Relaxed structures from a DFT study of the reaction SbH3(g) → SbH2* + H* (dissociative adsorption) at the two atoms of one dimer (bare Ge and bare Ge) on otherwise H-covered Ge(001)-2×1

They can include metastable forms and reference structures, such as a clean host or a free molecule. Learned potentials proposed many of the starting structures, and made any amorphous part.

A slab (Ge112H49Sb), relaxed in r2SCAN+rVV10 with the first 64 atoms held:
162
Lattice="16.001 0 0 0 16.001 0 0 0 25" pbc="T T F"
H 2 0.829 6
H 6 0.829 6
H 10.001 0.829 6
H 14.001 0.829 6
H 2 3.171 6
H 6 3.171 6
H 10.001 3.171 6
H 14.001 3.171 6
H 2 4.829 6
H 6 4.829 6
H 10.001 4.829 6
H 14.001 4.829 6
H 2 7.171 6
H 6 7.171 6
H 10.001 7.171 6
H 14.001 7.171 6
H 2 8.83 6
H 6 8.83 6
H 10.001 8.83 6
H 14.001 8.83 6
H 2 11.172 6
H 6 11.172 6
H 10.001 11.172 6
H 14.001 11.172 6
H 2 12.83 6
H 6 12.83 6
H 10.001 12.83 6
H 14.001 12.83 6
H 2 15.172 6
H 6 15.172 6
H 10.001 15.172 6
H 14.001 15.172 6
Ge 2 2 7
Ge 6 2 7
Ge 10.001 2 7
Ge 14.001 2 7
Ge 2 6 7
Ge 6 6 7
Ge 10.001 6 7
Ge 14.001 6 7
Ge 2 10.001 7
Ge 6 10.001 7
Ge 10.001 10.001 7
Ge 14.001 10.001 7
Ge 2 14.001 7
Ge 6 14.001 7
Ge 10.001 14.001 7
Ge 14.001 14.001 7
Ge 0 2 8.414
Ge 4 2 8.414
Ge 8.001 2 8.414
Ge 12.001 2 8.414
Ge 0 6 8.414
Ge 4 6 8.414
Ge 8.001 6 8.414
Ge 12.001 6 8.414
Ge 0 10.001 8.414
Ge 4 10.001 8.414
Ge 8.001 10.001 8.414
Ge 12.001 10.001 8.414
Ge 0 14.001 8.414
Ge 4 14.001 8.414
Ge 8.001 14.001 8.414
Ge 12.001 14.001 8.414
Ge 4.032 0 9.824
Ge 7.971 0 9.823
Ge 12.033 0 9.823
Ge 15.969 0 9.822
Ge 4.029 4 9.822
Ge 7.972 4.002 9.825
Ge 12.035 3.999 9.821
Ge 15.963 4.002 9.826
Ge 4.027 8 9.819
Ge 7.974 8.001 9.818
Ge 12.042 8 9.819
Ge 15.964 8.001 9.822
Ge 4.029 12.001 9.822
Ge 7.972 11.999 9.825
Ge 12.035 12.001 9.821
Ge 15.963 11.999 9.826
Ge 2 0 11.15
Ge 1.997 4 11.149
Ge 1.997 8.001 11.146
Ge 10.008 8 11.137
Ge 1.998 12.002 11.149
Ge 10.002 0 11.151
Ge 10.006 3.996 11.151
Ge 10.006 12.004 11.151
Ge 6.002 0 11.322
Ge 14.002 0 11.32
Ge 5.998 3.996 11.318
Ge 13.995 4.008 11.329
Ge 6 8.001 11.306
Ge 14.004 8 11.33
Ge 5.999 12.005 11.318
Ge 13.996 11.993 11.329
Ge 1.999 2.001 12.514
Ge 10.005 1.998 12.516
Ge 1.992 6.002 12.511
Ge 10.048 6.007 12.505
Ge 1.993 9.999 12.511
Ge 10.049 9.993 12.506
Ge 1.999 14.001 12.514
Ge 10.006 14.002 12.516
Ge 6.003 2 12.786
Ge 13.996 2.001 12.781
Ge 5.993 6.006 12.768
Ge 13.967 6.006 12.8
Ge 5.994 9.995 12.768
Ge 13.968 9.996 12.8
Ge 6.004 14.001 12.786
Ge 13.997 14 12.781
Ge 8.126 5.976 14.027
Ge 8.127 10.025 14.028
Ge 0.115 2 14.071
Ge 3.883 1.999 14.072
Ge 8.122 2.001 14.076
Ge 11.885 2.01 14.078
Ge 0.101 5.996 14.062
Ge 3.878 5.997 14.071
Ge 11.871 6.12 14.139
Ge 11.874 9.881 14.14
Ge 0.102 10.006 14.062
Ge 3.879 10.004 14.071
Ge 0.115 14.001 14.071
Ge 3.883 14.002 14.072
Ge 8.122 14 14.076
Ge 11.885 13.992 14.078
Ge 9.015 8 15.092
Ge 0.75 0 15.332
Ge 3.245 0 15.334
Ge 8.76 0 15.337
Ge 11.257 0 15.333
Ge 0.746 4.003 15.331
Ge 3.242 3.999 15.333
Ge 8.784 4.005 15.321
Ge 11.281 4.039 15.311
Ge 0.715 8.001 15.325
Ge 3.207 8.001 15.312
Ge 0.747 11.998 15.331
Ge 3.243 12.003 15.333
Ge 8.785 11.995 15.321
Ge 11.282 11.962 15.311
Ge 11.49 8.001 15.793
H 6.125 6.775 16.27
H 6.126 9.225 16.272
H 0.217 -0.001 16.776
H 3.782 0.001 16.777
H 8.222 -0.001 16.779
H 11.784 0.001 16.779
H 0.216 4.003 16.776
H 3.783 4.01 16.776
H 8.215 4.045 16.753
H 11.771 3.997 16.771
H 0.203 8 16.775
H 3.732 8.001 16.779
H 8.211 7.999 16.811
H 0.217 11.997 16.775
H 3.784 11.993 16.776
H 8.215 11.955 16.753
H 11.772 12.006 16.771
Sb 6.499 7.999 17.402

A slab (Ge112H49Sb), relaxed in r2SCAN+rVV10 with the first 64 atoms held:
162
Lattice="16.001 0 0 0 16.001 0 0 0 25" pbc="T T F"
H 2 0.829 6
H 6 0.829 6
H 10.001 0.829 6
H 14.001 0.829 6
H 2 3.171 6
H 6 3.171 6
H 10.001 3.171 6
H 14.001 3.171 6
H 2 4.829 6
H 6 4.829 6
H 10.001 4.829 6
H 14.001 4.829 6
H 2 7.171 6
H 6 7.171 6
H 10.001 7.171 6
H 14.001 7.171 6
H 2 8.83 6
H 6 8.83 6
H 10.001 8.83 6
H 14.001 8.83 6
H 2 11.172 6
H 6 11.172 6
H 10.001 11.172 6
H 14.001 11.172 6
H 2 12.83 6
H 6 12.83 6
H 10.001 12.83 6
H 14.001 12.83 6
H 2 15.172 6
H 6 15.172 6
H 10.001 15.172 6
H 14.001 15.172 6
Ge 2 2 7
Ge 6 2 7
Ge 10.001 2 7
Ge 14.001 2 7
Ge 2 6 7
Ge 6 6 7
Ge 10.001 6 7
Ge 14.001 6 7
Ge 2 10.001 7
Ge 6 10.001 7
Ge 10.001 10.001 7
Ge 14.001 10.001 7
Ge 2 14.001 7
Ge 6 14.001 7
Ge 10.001 14.001 7
Ge 14.001 14.001 7
Ge 0 2 8.414
Ge 4 2 8.414
Ge 8.001 2 8.414
Ge 12.001 2 8.414
Ge 0 6 8.414
Ge 4 6 8.414
Ge 8.001 6 8.414
Ge 12.001 6 8.414
Ge 0 10.001 8.414
Ge 4 10.001 8.414
Ge 8.001 10.001 8.414
Ge 12.001 10.001 8.414
Ge 0 14.001 8.414
Ge 4 14.001 8.414
Ge 8.001 14.001 8.414
Ge 12.001 14.001 8.414
Ge 4.033 0 9.824
Ge 7.971 0 9.823
Ge 12.033 0 9.821
Ge 15.97 0 9.822
Ge 4.029 4 9.822
Ge 7.971 4.002 9.826
Ge 12.033 3.999 9.82
Ge 15.963 4.002 9.824
Ge 4.027 8 9.821
Ge 7.974 8.001 9.819
Ge 12.039 8 9.82
Ge 15.963 8.001 9.822
Ge 4.03 12 9.823
Ge 7.972 11.999 9.826
Ge 12.034 12.002 9.82
Ge 15.964 12 9.825
Ge 2 0 11.149
Ge 10.003 0 11.149
Ge 1.997 3.999 11.148
Ge 1.995 8 11.146
Ge 10.005 8.001 11.142
Ge 1.998 12.002 11.148
Ge 10.006 3.998 11.151
Ge 10.007 12.005 11.151
Ge 6.002 0 11.322
Ge 14.002 -0.001 11.318
Ge 5.998 3.998 11.32
Ge 13.994 4.006 11.325
Ge 6 8 11.309
Ge 14.002 8.001 11.327
Ge 5.999 12.004 11.321
Ge 13.995 11.994 11.327
Ge 1.999 2 12.513
Ge 10.006 1.999 12.514
Ge 1.988 6.001 12.51
Ge 10.047 6.005 12.509
Ge 1.989 9.999 12.51
Ge 10.047 9.996 12.509
Ge 1.999 14.001 12.513
Ge 10.006 14.003 12.515
Ge 6.003 2.001 12.787
Ge 13.997 1.999 12.778
Ge 5.993 6.007 12.775
Ge 13.965 6.003 12.793
Ge 5.994 9.993 12.775
Ge 13.965 9.997 12.796
Ge 6.004 14.001 12.788
Ge 13.996 14.001 12.779
Ge 8.129 5.978 14.037
Ge 8.129 10.031 14.035
Ge 0.113 1.999 14.069
Ge 3.882 1.999 14.073
Ge 8.124 2.001 14.073
Ge 11.887 2.008 14.075
Ge 0.095 5.993 14.058
Ge 3.871 5.997 14.071
Ge 11.874 6.118 14.137
Ge 11.874 9.883 14.139
Ge 0.096 10.008 14.058
Ge 3.873 10.005 14.072
Ge 0.114 14.001 14.069
Ge 3.882 14.001 14.073
Ge 8.124 14.001 14.075
Ge 11.886 13.991 14.076
Ge 9.036 8.01 15.1
Ge 0.749 -0.001 15.331
Ge 3.244 0 15.335
Ge 8.761 0.001 15.335
Ge 11.258 0 15.332
Ge 0.741 4.002 15.329
Ge 3.237 3.997 15.334
Ge 8.791 4 15.323
Ge 11.287 4.037 15.309
Ge 0.697 8 15.321
Ge 3.186 8.002 15.31
Ge 0.743 11.998 15.33
Ge 3.239 12.004 15.335
Ge 8.786 12.002 15.327
Ge 11.283 11.964 15.312
H 6.074 8.181 15.568
Ge 11.511 7.998 15.792
H 0.214 -0.001 16.774
H 3.78 0.001 16.777
H 8.223 0.001 16.777
H 11.786 0.002 16.777
H 0.209 4.002 16.773
H 3.775 4.009 16.777
H 8.23 4.027 16.758
H 11.779 3.994 16.768
H 8.225 7.937 16.782
H 0.182 7.998 16.771
H 3.719 7.998 16.776
H 0.21 11.997 16.773
H 3.779 11.993 16.777
H 8.22 11.973 16.758
H 11.778 12.008 16.77
Sb 6.458 7.654 17.142
H 6.345 9.269 17.712

A slab (Ge112H49Sb), relaxed in r2SCAN+rVV10 with the first 64 atoms held:
162
Lattice="16.001 0 0 0 16.001 0 0 0 25" pbc="T T F"
H 2 0.829 6
H 6 0.829 6
H 10.001 0.829 6
H 14.001 0.829 6
H 2 3.171 6
H 6 3.171 6
H 10.001 3.171 6
H 14.001 3.171 6
H 2 4.829 6
H 6 4.829 6
H 10.001 4.829 6
H 14.001 4.829 6
H 2 7.171 6
H 6 7.171 6
H 10.001 7.171 6
H 14.001 7.171 6
H 2 8.83 6
H 6 8.83 6
H 10.001 8.83 6
H 14.001 8.83 6
H 2 11.172 6
H 6 11.172 6
H 10.001 11.172 6
H 14.001 11.172 6
H 2 12.83 6
H 6 12.83 6
H 10.001 12.83 6
H 14.001 12.83 6
H 2 15.172 6
H 6 15.172 6
H 10.001 15.172 6
H 14.001 15.172 6
Ge 2 2 7
Ge 6 2 7
Ge 10.001 2 7
Ge 14.001 2 7
Ge 2 6 7
Ge 6 6 7
Ge 10.001 6 7
Ge 14.001 6 7
Ge 2 10.001 7
Ge 6 10.001 7
Ge 10.001 10.001 7
Ge 14.001 10.001 7
Ge 2 14.001 7
Ge 6 14.001 7
Ge 10.001 14.001 7
Ge 14.001 14.001 7
Ge 0 2 8.414
Ge 4 2 8.414
Ge 8.001 2 8.414
Ge 12.001 2 8.414
Ge 0 6 8.414
Ge 4 6 8.414
Ge 8.001 6 8.414
Ge 12.001 6 8.414
Ge 0 10.001 8.414
Ge 4 10.001 8.414
Ge 8.001 10.001 8.414
Ge 12.001 10.001 8.414
Ge 0 14.001 8.414
Ge 4 14.001 8.414
Ge 8.001 14.001 8.414
Ge 12.001 14.001 8.414
Ge 4.032 0 9.824
Ge 7.971 0 9.823
Ge 12.033 0 9.822
Ge 15.969 0 9.822
Ge 4.027 3.999 9.821
Ge 7.973 4.002 9.825
Ge 12.032 4 9.824
Ge 15.962 4.001 9.824
Ge 4.026 8 9.82
Ge 7.974 8.001 9.819
Ge 12.038 8 9.822
Ge 15.963 8.001 9.822
Ge 4.028 12.001 9.821
Ge 7.974 12 9.825
Ge 12.037 12.002 9.821
Ge 15.965 12 9.825
Ge 2 -0.001 11.149
Ge 1.996 3.999 11.148
Ge 1.996 8 11.148
Ge 10.003 8 11.146
Ge 1.998 12 11.149
Ge 10.002 0.001 11.151
Ge 10.004 4.003 11.158
Ge 10.009 12.005 11.151
Ge 6.002 0 11.321
Ge 14.002 0 11.32
Ge 5.998 3.994 11.315
Ge 13.995 4.008 11.329
Ge 5.999 8 11.307
Ge 14.003 8 11.329
Ge 5.999 12.006 11.315
Ge 13.998 11.992 11.328
Ge 1.998 1.999 12.513
Ge 10.005 2 12.516
Ge 1.99 6 12.51
Ge 10.037 6.009 12.523
Ge 1.995 9.999 12.513
Ge 10.051 9.998 12.509
Ge 1.998 14 12.513
Ge 10.006 14.003 12.516
Ge 6.002 2 12.786
Ge 13.996 2.001 12.78
Ge 5.985 6.002 12.767
Ge 13.966 6.005 12.799
Ge 5.987 9.998 12.765
Ge 13.971 9.996 12.798
Ge 6.002 14.001 12.785
Ge 13.997 13.999 12.78
Ge 8.108 5.967 14.044
Ge 8.124 10.032 14.018
Ge 0.114 2 14.07
Ge 3.881 1.998 14.071
Ge 8.122 1.999 14.075
Ge 11.885 2.009 14.078
Ge 0.101 5.999 14.064
Ge 3.875 5.996 14.068
Ge 11.874 6.121 14.142
Ge 11.878 9.879 14.138
Ge 0.105 10.001 14.064
Ge 3.879 10.001 14.073
Ge 0.114 14 14.071
Ge 3.882 14.001 14.072
Ge 8.121 14.003 14.074
Ge 11.886 13.992 14.078
Ge 8.992 8.002 15.121
Ge 0.749 -0.001 15.331
Ge 3.245 -0.001 15.334
Ge 8.761 0 15.337
Ge 11.257 0 15.333
Ge 0.745 4.003 15.329
Ge 3.241 3.997 15.331
Ge 8.785 3.996 15.33
Ge 11.284 4.039 15.311
Ge 0.734 7.999 15.325
Ge 3.229 7.997 15.323
Ge 0.747 11.996 15.33
Ge 3.243 12.001 15.332
Ge 8.786 11.999 15.318
Ge 11.284 11.96 15.309
Ge 11.482 8.002 15.786
H 0.216 -0.001 16.775
H 3.782 0 16.776
H 8.221 -0.001 16.779
H 11.784 0 16.78
H 0.215 4 16.774
H 3.78 4.005 16.773
H 8.225 4.02 16.766
H 11.773 3.993 16.772
H 0.214 7.999 16.773
H 3.757 7.992 16.773
H 0.217 11.998 16.774
H 3.783 11.997 16.775
H 8.218 11.956 16.753
H 11.77 12.006 16.771
H 6.045 8.945 17.293
Sb 7.567 8.214 17.431
H 7.105 6.867 18.353
H 8.182 9.164 18.691
